Relaxed structures: Fm-3m BaTe(100) on Pm-3m Rb3AuO(100)

5 cells of BaTe(100) on 4 of Rb3AuO(100), with [031] along [001]; the film is strained by −1.6% and −1.6% in the plane and +0.6% along its normal. The learned potential PET-MAD placed the film on the substrate, for up to three pairs of terminations. DFT then relaxed up to 6 Å on each side of the interface, with the rest of the substrate held and the rest of the film rigid, and the same atoms of each slab alone.

The interface (20 Au, 30 Ba, 20 O, 60 Rb and 30 Te atoms), relaxed in r2SCAN+rVV10:
160
Lattice="0 10.9247 0 -10.9247 0 0 0 0 61.44" pbc="T T F"
Rb -3.391 0.001 6.891
Rb -3.391 5.463 6.891
O -2.638 2.723 7.213
O -2.638 8.185 7.213
Rb -0.211 2.739 7.383
Rb -0.211 8.201 7.383
Au -10.708 0.009 9.744
Rb -3.408 2.73 9.737
Au -10.708 5.471 9.744
Rb -3.408 8.193 9.737
Rb -7.949 2.737 9.803
Rb -7.949 8.199 9.803
Au -5.611 0.006 10.148
Au -5.611 5.468 10.148
Rb -2.603 0.003 12.343
Rb -0.016 2.733 12.258
Rb -2.603 5.465 12.343
Rb -0.016 8.196 12.258
O -8.174 2.737 12.356
O -2.736 2.735 12.419
O -8.174 8.199 12.356
O -2.736 8.198 12.419
Rb -8.262 0.005 12.54
Rb -8.262 5.467 12.54
Rb -5.45 2.731 12.722
Rb -5.45 8.194 12.722
Au -5.462 0 15.161
Au 0 0 15.161
Rb -8.194 2.731 15.161
Rb -2.731 2.731 15.161
Au -5.462 5.462 15.161
Au 0 5.462 15.161
Rb -8.194 8.194 15.161
Rb -2.731 8.194 15.161
Rb -8.194 0 17.892
Rb -2.731 0 17.892
O -8.194 2.731 17.892
Rb -5.462 2.731 17.892
O -2.731 2.731 17.892
Rb 0 2.731 17.892
Rb -8.194 5.462 17.892
Rb -2.731 5.462 17.892
O -8.194 8.194 17.892
Rb -5.462 8.194 17.892
O -2.731 8.194 17.892
Rb 0 8.194 17.892
Au -5.462 0 20.623
Au 0 0 20.623
Rb -8.194 2.731 20.623
Rb -2.731 2.731 20.623
Au -5.462 5.462 20.623
Au 0 5.462 20.623
Rb -8.194 8.194 20.623
Rb -2.731 8.194 20.623
Rb -8.194 0 23.354
Rb -2.731 0 23.354
O -8.194 2.731 23.354
Rb -5.462 2.731 23.354
O -2.731 2.731 23.354
Rb 0 2.731 23.354
Rb -8.194 5.462 23.354
Rb -2.731 5.462 23.354
O -8.194 8.194 23.354
Rb -5.462 8.194 23.354
O -2.731 8.194 23.354
Rb 0 8.194 23.354
Au -5.462 0 26.086
Au 0 0 26.086
Rb -8.194 2.731 26.086
Rb -2.731 2.731 26.086
Au -5.462 5.462 26.086
Au 0 5.462 26.086
Rb -8.194 8.194 26.086
Rb -2.731 8.194 26.086
Rb -10.867 2.739 28.516
Rb -0.017 8.198 28.498
Rb -2.83 0.003 28.797
O -8.137 2.741 28.795
Rb -8.077 5.484 28.76
Rb -2.838 5.493 28.763
O -8.219 8.203 28.813
Rb -8.111 10.922 28.774
Rb -5.423 2.705 28.899
O -2.66 2.745 28.923
Rb -5.486 8.193 29.031
O -2.693 8.217 29.005
Au -0.01 5.425 30.894
Au 0 0.137 30.985
Au -5.454 5.426 31.276
Au -5.58 10.87 31.389
Rb -8.388 2.779 31.455
Rb -2.203 2.798 31.458
Rb -8.968 8.249 31.455
Rb -2.365 8.255 31.645
Rb -5.149 2.746 33.522
Rb -5.988 7.977 33.695
Rb -8.576 0.169 33.8
Rb -8.905 5.309 33.785
O -8.552 8.14 34.11
O -7.588 2.914 34.187
Ba -9.354 7.892 36.324
Ba -7.358 3.3 36.544
Te -1.885 8.92 36.45
Te -3.919 2.311 36.824
Te -10.625 4.496 36.806
Te -6.088 6.64 36.887
Ba -0.686 1.211 37.094
Ba -2.858 5.634 37.078
Te -8.331 0.097 37.178
Ba -5.061 9.98 37.205
Ba -3.997 2.36 40.44
Ba -10.457 4.545 40.381
Ba -6.2 6.659 40.415
Te -9.419 7.798 40.438
Ba -1.707 8.87 40.409
Ba -8.329 0.136 40.542
Te -0.709 1.249 40.477
Te -7.238 3.401 40.46
Te -2.856 5.624 40.47
Te -5.001 9.957 40.526
Te -8.322 0.143 43.978
Ba -0.674 1.236 43.978
Te -3.952 2.328 43.978
Ba -7.229 3.421 43.978
Te -10.506 4.513 43.978
Ba -2.859 5.606 43.978
Te -6.136 6.698 43.978
Ba -9.414 7.791 43.978
Te -1.767 8.883 43.978
Ba -5.044 9.976 43.978
Ba -8.322 0.143 47.51
Te -0.674 1.236 47.51
Ba -3.952 2.328 47.51
Te -7.229 3.421 47.51
Ba -10.506 4.513 47.51
Te -2.859 5.606 47.51
Ba -6.136 6.698 47.51
Te -9.414 7.791 47.51
Ba -1.767 8.883 47.51
Te -5.044 9.976 47.51
Te -8.317 0.144 51.021
Ba -0.67 1.237 51.042
Te -3.947 2.329 51.021
Ba -7.225 3.421 51.042
Te -10.502 4.514 51.021
Ba -2.855 5.606 51.042
Te -6.132 6.699 51.021
Ba -9.41 7.791 51.042
Te -1.762 8.884 51.021
Ba -5.04 9.976 51.042
Ba -8.316 0.141 54.455
Te -0.667 1.234 54.54
Ba -3.946 2.326 54.455
Te -7.222 3.419 54.54
Ba -10.501 4.511 54.455
Te -2.852 5.604 54.54
Ba -6.131 6.696 54.455
Te -9.407 7.789 54.54
Ba -1.761 8.881 54.455
Te -5.037 9.974 54.54

The strained slab of Fm-3m BaTe(100) alone (30 Ba and 30 Te atoms), relaxed in r2SCAN+rVV10:
60
Lattice="0 10.9247 0 -10.9247 0 0 0 0 30.72" pbc="T T F"
Te -8.299 0.161 6.565
Ba -0.653 1.252 6.65
Te -3.929 2.345 6.565
Ba -7.208 3.437 6.65
Te -10.484 4.53 6.565
Ba -2.838 5.622 6.65
Te -6.114 6.715 6.565
Ba -9.393 7.807 6.65
Te -1.744 8.9 6.565
Ba -5.023 9.992 6.65
Ba -8.304 0.162 10.062
Te -0.656 1.254 10.083
Ba -3.934 2.347 10.062
Te -7.211 3.439 10.083
Ba -10.489 4.532 10.062
Te -2.841 5.624 10.083
Ba -6.119 6.716 10.062
Te -9.396 7.809 10.083
Ba -1.749 8.902 10.062
Te -5.026 9.994 10.083
Te -8.306 0.163 13.594
Ba -0.658 1.255 13.594
Te -3.936 2.348 13.594
Ba -7.213 3.44 13.594
Te -10.491 4.533 13.594
Ba -2.843 5.625 13.594
Te -6.121 6.718 13.594
Ba -9.398 7.81 13.594
Te -1.751 8.902 13.594
Ba -5.028 9.995 13.594
Ba -8.306 0.163 17.125
Te -0.658 1.255 17.125
Ba -3.936 2.348 17.125
Te -7.213 3.44 17.125
Ba -10.491 4.533 17.125
Te -2.843 5.625 17.125
Ba -6.121 6.718 17.125
Te -9.398 7.81 17.125
Ba -1.751 8.902 17.125
Te -5.028 9.995 17.125
Te -8.301 0.164 20.636
Te -3.931 2.348 20.636
Te -10.486 4.533 20.636
Te -6.116 6.718 20.636
Te -1.746 8.903 20.636
Ba -0.654 1.256 20.657
Ba -7.209 3.441 20.657
Ba -2.839 5.626 20.657
Ba -9.394 7.811 20.657
Ba -5.024 9.996 20.657
Ba -8.3 0.16 24.07
Ba -3.93 2.345 24.07
Ba -10.485 4.53 24.07
Ba -6.115 6.715 24.07
Ba -1.745 8.9 24.07
Te -0.651 1.253 24.155
Te -7.206 3.438 24.155
Te -2.836 5.623 24.155
Te -9.391 7.808 24.155
Te -5.021 9.993 24.155

The interface (20 Au, 30 Ba, 20 O, 60 Rb and 30 Te atoms), relaxed in r2SCAN+rVV10:
160
Lattice="0 10.9247 0 -10.9247 0 0 0 0 61.44" pbc="T T F"
Rb -2.729 2.735 6.967
Rb -2.729 8.197 6.967
Au -0.621 0.004 7.149
Au -0.621 5.466 7.149
Rb -8.287 0.006 8.862
Rb -8.287 5.468 8.862
Rb -10.872 2.735 9.426
Rb -10.872 8.198 9.426
O -2.958 2.733 9.505
O -2.958 8.195 9.505
O -8.184 2.733 9.623
O -8.184 8.195 9.623
Rb -2.685 0.002 9.904
Rb -2.685 5.464 9.904
Rb -5.586 2.727 10.222
Rb -5.586 8.189 10.222
Au -0.092 0.003 12.343
Rb -8.446 2.731 12.311
Au -0.092 5.466 12.343
Rb -8.446 8.193 12.311
Rb -2.633 2.733 12.374
Rb -2.633 8.195 12.374
Au -5.392 0.002 12.496
Au -5.392 5.464 12.496
Rb -8.194 0 15.061
Rb -2.731 0 15.061
O -8.194 2.731 15.061
Rb -5.462 2.731 15.061
O -2.731 2.731 15.061
Rb 0 2.731 15.061
Rb -8.194 5.462 15.061
Rb -2.731 5.462 15.061
O -8.194 8.194 15.061
Rb -5.462 8.194 15.061
O -2.731 8.194 15.061
Rb 0 8.194 15.061
Au -5.462 0 17.792
Au 0 0 17.792
Rb -8.194 2.731 17.792
Rb -2.731 2.731 17.792
Au -5.462 5.462 17.792
Au 0 5.462 17.792
Rb -8.194 8.194 17.792
Rb -2.731 8.194 17.792
Rb -8.194 0 20.523
Rb -2.731 0 20.523
O -8.194 2.731 20.523
Rb -5.462 2.731 20.523
O -2.731 2.731 20.523
Rb 0 2.731 20.523
Rb -8.194 5.462 20.523
Rb -2.731 5.462 20.523
O -8.194 8.194 20.523
Rb -5.462 8.194 20.523
O -2.731 8.194 20.523
Rb 0 8.194 20.523
Au -5.462 0 23.255
Au 0 0 23.255
Rb -8.194 2.731 23.255
Rb -2.731 2.731 23.255
Au -5.462 5.462 23.255
Au 0 5.462 23.255
Rb -8.194 8.194 23.255
Rb -2.731 8.194 23.255
Rb -8.194 0 25.986
Rb -2.731 0 25.986
O -8.194 2.731 25.986
Rb -5.462 2.731 25.986
O -2.731 2.731 25.986
Rb 0 2.731 25.986
Rb -8.194 5.462 25.986
Rb -2.731 5.462 25.986
O -8.194 8.194 25.986
Rb -5.462 8.194 25.986
O -2.731 8.194 25.986
Rb 0 8.194 25.986
Au -10.86 0.041 28.506
Au -10.821 5.399 28.545
Rb -7.973 8.132 28.631
Au -5.492 10.914 28.577
Rb -8.001 2.767 28.659
Au -5.491 5.459 28.655
Rb -2.924 2.711 28.836
Rb -3.053 8.209 28.788
Rb -0.171 8.192 30.678
Rb -8.085 0.013 30.935
Rb -0.088 2.676 30.933
Rb -8.095 5.466 31.098
O -8.425 8.21 31.311
O -8.294 2.73 31.394
O -2.731 8.146 31.519
O -2.659 2.729 31.605
Rb -5.432 8.103 31.699
Rb -5.259 2.814 31.9
Rb -2.615 5.492 32.456
Rb -2.78 10.794 32.509
Rb -8.671 8.288 33.804
Au -6.128 10.796 33.773
Rb -8.08 2.712 33.887
Au -6.265 5.696 34.22
Te -0.754 5.902 36.583
Ba -4.155 6.97 36.689
Te -2.942 10.249 36.781
Ba -6.217 0.393 36.945
Te -9.554 1.501 36.907
Ba -1.889 2.614 36.857
Te -5.143 3.647 36.874
Ba -8.36 4.859 36.991
Te -7.382 8.111 37.111
Ba -10.667 9.174 37.119
Ba -0.806 5.873 40.326
Te -4.051 6.975 40.317
Te -6.25 0.435 40.448
Ba -9.522 1.519 40.412
Te -1.874 2.606 40.364
Ba -5.149 3.709 40.378
Te -8.445 4.798 40.426
Ba -2.997 10.254 40.358
Ba -7.317 8.076 40.483
Te -10.637 9.152 40.477
Ba -6.252 0.422 43.928
Te -9.529 1.515 43.928
Ba -1.882 2.607 43.928
Te -5.159 3.7 43.928
Ba -8.437 4.792 43.928
Te -0.789 5.885 43.928
Ba -4.067 6.977 43.928
Te -7.344 8.069 43.928
Ba -10.622 9.162 43.928
Te -2.974 10.254 43.928
Te -6.252 0.422 47.459
Ba -9.529 1.515 47.459
Te -1.882 2.607 47.459
Ba -5.159 3.7 47.459
Te -8.437 4.792 47.459
Ba -0.789 5.885 47.459
Te -4.067 6.977 47.459
Ba -7.344 8.069 47.459
Te -10.622 9.162 47.459
Ba -2.974 10.254 47.459
Ba -6.247 0.423 50.992
Te -9.524 1.515 50.971
Ba -1.877 2.608 50.992
Te -5.155 3.7 50.971
Ba -8.432 4.793 50.992
Te -0.785 5.885 50.971
Ba -4.062 6.978 50.992
Te -7.339 8.07 50.971
Ba -10.617 9.163 50.992
Te -2.97 10.255 50.971
Ba -9.524 1.512 54.405
Ba -5.154 3.697 54.405
Ba -0.784 5.882 54.405
Ba -7.339 8.067 54.405
Ba -2.969 10.252 54.405
Te -6.245 0.42 54.489
Te -1.875 2.605 54.489
Te -8.43 4.79 54.489
Te -4.06 6.975 54.489
Te -10.615 9.16 54.489
